Relaxed point defects in NbAsGe (Pnma)

Each is one defect in a periodic cell, named by the atoms that it adds and removes. Nearby atoms may have rearranged, and its site needn't be the most stable one. Unless it was free, the lattice is the bulk crystal's, which may come from another functional.

One interstitial H atom (As8Ge8HNb8), relaxed in r2SCAN with the lattice free:
25
Lattice="0 7.1414 0 6.5974 -10.7122 0.0267 -0.0355 10.7122 -8.8222" pbc="T T T"
Ge 0.799 11.599 -8.472
Ge 0.817 15.17 -8.446
As 2.764 6.249 -7.571
As 2.764 9.808 -7.571
Nb 4.871 8.029 -7.325
Nb 4.928 4.458 -7.212
Nb 1.593 8.029 -5.864
Nb 1.578 11.599 -5.869
As 6.088 -0.883 -5.582
As 6.088 2.657 -5.582
Ge 4.132 0.887 -4.757
Ge 4.119 4.458 -4.709
Ge 2.485 2.678 -4.061
Ge 2.485 6.238 -4.061
As 0.539 4.458 -3.204
As 0.538 8.029 -3.209
Nb 5.044 -4.46 -2.927
Nb 5.044 -0.907 -2.927
As 3.657 0.887 -1.585
Nb 1.719 -0.909 -1.493
Nb 1.719 2.683 -1.493
As 3.84 -2.683 -1.2
Ge 5.806 -8.029 -0.319
Ge 5.806 -4.479 -0.319
H 4.024 -6.254 0.014
